Relaxed crystal structures

Sr13Pd2 (P-1), relaxed in r2SCAN+rVV10:
{"group": "P-1", "cell": {"a": 7.464, "b": 9.628, "c": 11.397, "alpha": 64.99, "beta": 83.62, "gamma": 82.63}, "sites": [["Sr", "1a", 0, 0, 0], ["Sr", "2i", 0.0796, 0.8488, 0.6936], ["Sr", "2i", 0.1477, 0.6961, 0.383], ["Sr", "2i", 0.2315, 0.5357, 0.0783], ["Sr", "2i", 0.3067, 0.3815, 0.7688], ["Sr", "2i", 0.3816, 0.2298, 0.4654], ["Sr", "2i", 0.4668, 0.0746, 0.1557], ["Pd", "2i", 0.1925, 0.115, 0.7315]]}

Sr2Pd (R-3m), relaxed in r2SCAN+rVV10:
{"group": "R-3m", "cell": {"a": 4.397, "c": 20.608}, "sites": [["Pd", "3a", 0, 0, 0], ["Sr", "6c", 0, 0, 0.2539]]}

Sr8Pd (Fm-3m), relaxed in r2SCAN+rVV10:
{"group": "Fm-3m", "cell": {"a": 12.17}, "sites": [["Pd", "4a", 0, 0, 0], ["Sr", "24e", 0.2469, 0, 0], ["Sr", "8c", 0.25, 0.25, 0.25]]}

Sr8Pd (Fm-3m), relaxed in PBEsol:
{"group": "Fm-3m", "cell": {"a": 11.955}, "sites": [["Pd", "4a", 0, 0, 0], ["Sr", "24e", 0.2474, 0, 0], ["Sr", "8c", 0.25, 0.25, 0.25]]}

Sr4Pd (Cmmm), relaxed in r2SCAN+rVV10:
{"group": "Cmmm", "cell": {"a": 11.888, "b": 8.677, "c": 4.4}, "sites": [["Pd", "2a", 0, 0, 0], ["Sr", "4g", 0.2513, 0, 0], ["Sr", "4j", 0, 0.2383, 0.5]]}

Sr3Pd (Pnma), relaxed in r2SCAN+rVV10:
{"group": "Pnma", "cell": {"a": 8.09, "b": 10.66, "c": 7.15}, "sites": [["Sr", "4c", 0.0484, 0.25, 0.844], ["Sr", "8d", 0.169, 0.0721, 0.3278], ["Pd", "4c", 0.8798, 0.25, 0.4514]]}

Sr3Pd (P21/c), relaxed in r2SCAN+rVV10:
{"group": "P2_1/n", "cell": {"a": 7.158, "b": 8.061, "c": 10.779, "beta": 93.22}, "sites": [["Sr", "4e", 0.8419, 0.0497, 0.2569], ["Sr", "4e", 0.324, 0.1626, 0.0821], ["Sr", "4e", 0.3289, 0.1733, 0.4352], ["Pd", "4e", 0.4515, 0.8796, 0.2703]]}

SrPd (Fm-3m), relaxed in r2SCAN+rVV10:
{"group": "Fm-3m", "cell": {"a": 6.116}, "sites": [["Sr", "4a", 0, 0, 0], ["Pd", "4b", 0.5, 0.5, 0.5]]}
